Relaxed structures from a DFT study of Pd on Sc's site at the antiphase boundary on (111) in Al3Sc (Pm-3m); with a shift of 1/2[1-10]

They can include metastable forms, forms that only their symmetry keeps from distorting, and reference structures, such as a clean host or a free molecule. Many lattices were held, and may come from another functional. Learned potentials proposed many of the starting structures, and made any amorphous part.

A periodic cell with the fault and a point defect at one site (90 Al, 1 Pd and 29 Sc atoms), relaxed in r2SCAN:
120
Lattice="8.668 -5.0045 0 0 10.0089 0 -1.3233 -0.764 23.8089" pbc="T T T"
Sc 5.72 -3.354 1.193
Al 1.391 -0.855 1.223
Al 4.277 -0.853 1.204
Al 7.166 -0.855 1.199
Al 5.725 1.645 1.209
Al -0.056 1.653 1.214
Sc 2.836 1.651 1.193
Al 1.39 4.15 1.199
Al 4.279 4.152 1.206
Al 7.166 4.15 1.228
Al 2.831 6.649 1.207
Sc -0.057 6.652 1.203
Sc 2.866 -1.71 3.547
Sc -0.057 3.348 3.539
Al 7.207 -4.201 3.616
Al 5.735 -1.704 3.574
Al 1.352 0.804 3.611
Al 4.253 0.802 3.574
Al 7.169 0.828 3.58
Al 2.82 3.304 3.573
Sc 5.692 3.296 3.55
Al 1.38 5.837 3.583
Al 4.301 5.806 3.575
Al -0.055 8.378 3.647
Al 7.219 -2.589 5.913
Al 4.279 -2.536 5.93
Al 2.735 -0.029 5.918
Sc 5.707 -0.04 5.939
Al 1.348 2.415 5.907
Al 7.138 2.433 5.918
Al 4.281 2.474 5.938
Al -0.058 4.967 5.92
Sc 2.844 4.969 5.938
Al 5.805 4.975 5.926
Al 1.407 7.471 5.921
Pd -0.121 9.483 6.366
Al -0.053 1.575 8.214
Sc 5.693 -3.361 8.311
Al 1.41 -0.873 8.333
Al 4.275 -0.866 8.285
Al 7.158 -0.895 8.28
Sc 2.855 1.644 8.316
Al 5.718 1.61 8.299
Al 1.398 4.12 8.276
Al 4.278 4.133 8.292
Sc -0.06 6.594 8.309
Al 2.82 6.621 8.296
Al 7.136 4.128 8.375
Sc 2.85 -1.711 10.584
Sc -0.04 3.277 10.555
Sc 5.722 3.286 10.594
Al 1.385 0.78 10.698
Al 7.174 0.776 10.725
Al 4.278 5.794 10.728
Al 7.178 -4.213 10.771
Al 5.741 -1.708 10.772
Al 4.29 0.792 10.781
Al 2.841 3.295 10.778
Al 1.403 5.793 10.771
Al -0.042 8.295 10.777
Al 4.368 -2.487 13.08
Al 0.053 0.023 13.132
Al 2.921 0.009 13.08
Al 5.823 0.018 13.132
Al 1.476 2.513 13.077
Al 7.256 2.51 13.081
Al 0.039 5.008 13.073
Al 2.935 5.023 13.131
Al 5.814 5.014 13.081
Sc 7.26 -2.488 13.273
Sc 4.368 2.514 13.283
Sc 1.48 7.517 13.276
Sc 4.391 -0.805 15.548
Al 7.282 -0.797 15.548
Sc 1.502 4.2 15.546
Sc 7.279 4.198 15.548
Al 2.954 6.699 15.549
Al 5.82 -3.315 15.552
Al 1.503 -0.797 15.55
Al 0.065 1.695 15.55
Al 2.929 1.689 15.555
Al 5.843 1.694 15.552
Al 4.393 4.208 15.551
Al 0.042 6.692 15.554
Al 7.283 -4.133 17.924
Al 2.941 -1.638 17.92
Al 5.84 -1.634 17.923
Sc 1.504 0.868 17.912
Al 4.395 0.871 17.926
Sc 7.284 0.868 17.909
Al 0.052 3.367 17.92
Al 2.951 3.37 17.925
Al 5.827 3.364 17.921
Al 1.505 5.876 17.924
Sc 4.395 5.874 17.908
Al 0.062 8.374 17.924
Al 4.397 -2.458 20.278
Sc 7.287 -2.459 20.293
Al 0.06 0.039 20.287
Al 2.956 0.041 20.28
Al 5.839 0.04 20.282
Al 1.509 2.547 20.28
Sc 4.397 2.544 20.296
Al 7.287 2.545 20.285
Al 0.066 5.044 20.279
Al 2.949 5.044 20.282
Al 5.844 5.045 20.284
Sc 1.509 7.548 20.295
Al 5.844 -3.289 22.646
Al 1.508 -0.79 22.648
Al 7.287 -0.787 22.643
Al 0.061 1.716 22.647
Al 2.954 1.714 22.643
Al 5.841 1.714 22.649
Al 4.398 4.215 22.648
Al 0.064 6.718 22.649
Al 2.952 6.718 22.644
Sc 4.397 -0.787 22.651
Sc 1.509 4.217 22.651
Sc 7.286 4.215 22.672

A periodic cell with the fault and a point defect at one site (90 Al, 1 Pd and 29 Sc atoms), relaxed in r2SCAN:
120
Lattice="8.668 -5.0045 0 0 10.0089 0 -1.3233 -0.764 23.8089" pbc="T T T"
Al 8.598 -3.382 1.214
Sc 5.725 -3.335 1.198
Al 4.27 -0.863 1.209
Al 7.164 -0.853 1.215
Sc 2.803 1.617 1.205
Al 5.735 1.629 1.202
Al 1.389 4.127 1.209
Al 4.279 4.149 1.202
Sc -0.024 6.623 1.198
Al 2.845 6.628 1.215
Al 1.371 9.134 1.214
Al 7.131 4.115 1.286
Pd 5.283 3.048 3.302
Al 7.141 -4.264 3.581
Sc 2.833 -1.717 3.557
Al 5.723 -1.711 3.571
Al 1.387 0.799 3.576
Al 4.26 0.755 3.581
Al 7.134 0.878 3.572
Sc -0.069 3.309 3.557
Al 2.786 3.309 3.581
Al 4.33 5.737 3.572
Al 1.381 5.809 3.571
Al -0.12 8.314 3.581
Al 4.284 -2.555 5.924
Al 7.184 -2.54 5.928
Sc 5.729 -0.07 5.946
Al 2.852 -0.029 5.918
Al 1.403 2.481 5.918
Al 4.325 2.495 5.873
Al 7.154 2.502 5.869
Al 5.745 4.941 5.869
Al -0.069 4.985 5.924
Sc 2.806 4.994 5.946
Al 1.394 7.489 5.928
Sc -0.016 -0.011 5.952
Sc 5.735 -3.361 8.314
Al 1.391 -0.864 8.301
Al 4.302 -0.855 8.293
Al 7.171 -0.857 8.296
Al -0.051 1.634 8.301
Sc 2.842 1.639 8.3
Al 5.729 1.632 8.274
Al 4.279 4.143 8.274
Al 1.412 4.15 8.293
Al 7.197 4.153 8.278
Sc -0.042 6.644 8.314
Al 2.844 6.636 8.296
Sc 5.749 3.318 10.541
Sc 2.863 -1.689 10.567
Sc -0.029 3.321 10.567
Al 1.412 0.813 10.727
Al 7.183 0.812 10.721
Al 4.296 5.812 10.721
Al 7.198 -4.188 10.771
Al 5.753 -1.686 10.774
Al 4.31 0.821 10.769
Al 2.867 3.32 10.769
Al 1.418 5.822 10.774
Al -0.026 8.325 10.771
Al 4.378 -2.48 13.075
Al 0.053 0.029 13.123
Al 2.936 0.023 13.073
Al 5.832 0.029 13.124
Al 1.489 2.529 13.073
Al 7.266 2.53 13.072
Al 0.043 5.029 13.075
Al 2.943 5.034 13.124
Al 5.825 5.025 13.072
Sc 7.271 -2.479 13.272
Sc 4.383 2.529 13.277
Sc 1.491 7.534 13.272
Al 1.509 -0.792 15.549
Sc 4.394 -0.799 15.541
Al 7.288 -0.793 15.548
Al 0.07 1.7 15.549
Sc 1.506 4.203 15.541
Sc 7.283 4.203 15.545
Al 2.959 6.705 15.548
Al 5.827 -3.311 15.55
Al 2.937 1.694 15.551
Al 5.847 1.701 15.55
Al 4.398 4.211 15.55
Al 0.048 6.699 15.55
Al 7.286 -4.135 17.924
Al 2.943 -1.639 17.917
Al 5.841 -1.634 17.922
Sc 1.507 0.868 17.908
Al 4.397 0.868 17.926
Sc 7.286 0.868 17.906
Al 0.053 3.365 17.917
Al 2.952 3.371 17.926
Al 5.834 3.367 17.925
Al 1.507 5.873 17.922
Sc 4.397 5.873 17.906
Al 0.064 8.375 17.924
Al 4.398 -2.464 20.277
Sc 7.287 -2.467 20.299
Al 0.061 0.033 20.283
Al 2.953 0.034 20.282
Al 5.839 0.033 20.284
Al 1.508 2.538 20.282
Sc 4.397 2.537 20.323
Al 7.286 2.542 20.281
Al 0.067 5.038 20.277
Al 2.95 5.037 20.284
Al 5.846 5.037 20.281
Sc 1.509 7.541 20.299
Sc 4.396 -0.804 22.648
Al 7.285 -0.802 22.649
Sc 1.503 4.206 22.648
Al 2.949 6.707 22.649
Al 5.844 -3.304 22.651
Al 1.503 -0.802 22.653
Al 0.058 1.7 22.653
Al 2.948 1.7 22.667
Al 5.84 1.703 22.673
Al 4.397 4.204 22.673
Sc 7.282 4.203 22.654
Al 0.062 6.71 22.651

A periodic cell with the fault and a point defect at one site (90 Al, 1 Pd and 29 Sc atoms), relaxed in r2SCAN:
120
Lattice="8.668 -5.0045 0 0 10.0089 0 -1.3233 -0.764 23.8089" pbc="T T T"
Pd 2.824 2.119 0.817
Sc 5.729 -3.369 1.204
Al 7.161 -0.871 1.203
Al 1.428 -0.817 1.219
Al 4.23 -0.816 1.219
Al 0.026 1.629 1.21
Al 5.633 1.628 1.21
Sc 8.596 1.637 1.204
Al 7.166 4.134 1.205
Al 1.362 4.158 1.215
Al 4.295 4.156 1.215
Al 2.829 6.639 1.211
Al 1.425 0.797 3.518
Al 4.232 0.798 3.522
Al 2.83 3.23 3.5
Al 7.176 -4.205 3.57
Sc 2.827 -1.75 3.568
Al 5.706 -1.716 3.571
Al 7.148 0.8 3.567
Sc -0.093 3.307 3.563
Sc 5.749 3.308 3.564
Al 1.379 5.781 3.564
Al 4.276 5.78 3.561
Al -0.051 8.295 3.57
Al 4.274 -2.548 5.933
Al 7.173 -2.548 5.933
Sc -0.062 -0.051 5.949
Al 2.83 -0.056 5.916
Al 1.382 2.455 5.906
Al 4.287 2.46 5.909
Al 7.162 2.453 5.929
Al -0.057 4.958 5.926
Sc 2.83 4.956 5.94
Al 5.717 4.958 5.927
Al 1.393 7.465 5.939
Sc 5.721 -0.051 5.951
Sc 5.721 -3.382 8.309
Al 1.383 -0.878 8.303
Al 4.289 -0.872 8.301
Al 7.157 -0.878 8.308
Al -0.06 1.618 8.302
Sc 2.834 1.625 8.274
Al 5.718 1.618 8.302
Al 1.401 4.134 8.297
Al 4.27 4.127 8.3
Al 7.182 4.135 8.305
Sc -0.059 6.627 8.309
Al 2.828 6.62 8.31
Sc 2.851 -1.702 10.582
Sc -0.041 3.308 10.579
Sc 5.74 3.307 10.577
Al 1.396 0.798 10.712
Al 7.173 0.798 10.727
Al 4.285 5.8 10.726
Al 7.187 -4.197 10.776
Al 5.743 -1.701 10.776
Al 4.293 0.809 10.767
Al 2.854 3.305 10.766
Al 1.404 5.814 10.776
Al -0.036 8.313 10.776
Al 4.37 -2.481 13.079
Al 0.048 0.029 13.126
Al 2.925 0.019 13.075
Al 5.827 0.029 13.129
Al 1.478 2.524 13.075
Al 7.26 2.526 13.079
Al 0.037 5.024 13.079
Al 2.937 5.035 13.127
Al 5.817 5.024 13.078
Sc 7.262 -2.48 13.279
Sc 4.371 2.525 13.274
Sc 1.482 7.531 13.28
Sc 4.392 -0.796 15.541
Al 7.283 -0.787 15.55
Sc 1.502 4.21 15.543
Al 4.395 4.216 15.549
Sc 7.282 4.209 15.543
Al 5.823 -3.306 15.555
Al 1.506 -0.789 15.554
Al 0.065 1.706 15.554
Al 2.935 1.7 15.558
Al 5.844 1.706 15.55
Al 0.044 6.704 15.557
Al 2.955 6.708 15.553
Al 7.283 -4.128 17.924
Al 2.938 -1.632 17.919
Al 5.838 -1.626 17.919
Sc 1.504 0.875 17.929
Al 4.393 0.877 17.923
Sc 7.284 0.877 17.913
Al 0.05 3.375 17.917
Al 2.95 3.38 17.922
Al 5.83 3.374 17.915
Al 1.504 5.884 17.925
Sc 4.395 5.882 17.913
Al 0.061 8.381 17.925
Al 4.392 -2.453 20.285
Sc 7.279 -2.452 20.288
Al 0.058 0.043 20.301
Al 2.954 0.044 20.298
Al 5.84 0.044 20.284
Al 1.507 2.559 20.287
Sc 4.403 2.552 20.288
Al 7.289 2.552 20.283
Al 5.842 5.049 20.279
Al 0.065 5.055 20.286
Al 2.948 5.056 20.289
Sc 1.507 7.56 20.303
Sc 4.419 -0.81 22.649
Al 0.029 1.713 22.613
Al 2.979 1.712 22.614
Sc 7.258 4.194 22.648
Al 5.85 -3.3 22.658
Al 1.505 -0.751 22.723
Al 7.289 -0.79 22.651
Al 5.827 1.706 22.659
Sc 1.506 4.242 22.652
Al 4.39 4.214 22.652
Al 0.066 6.731 22.662
Al 2.945 6.732 22.663
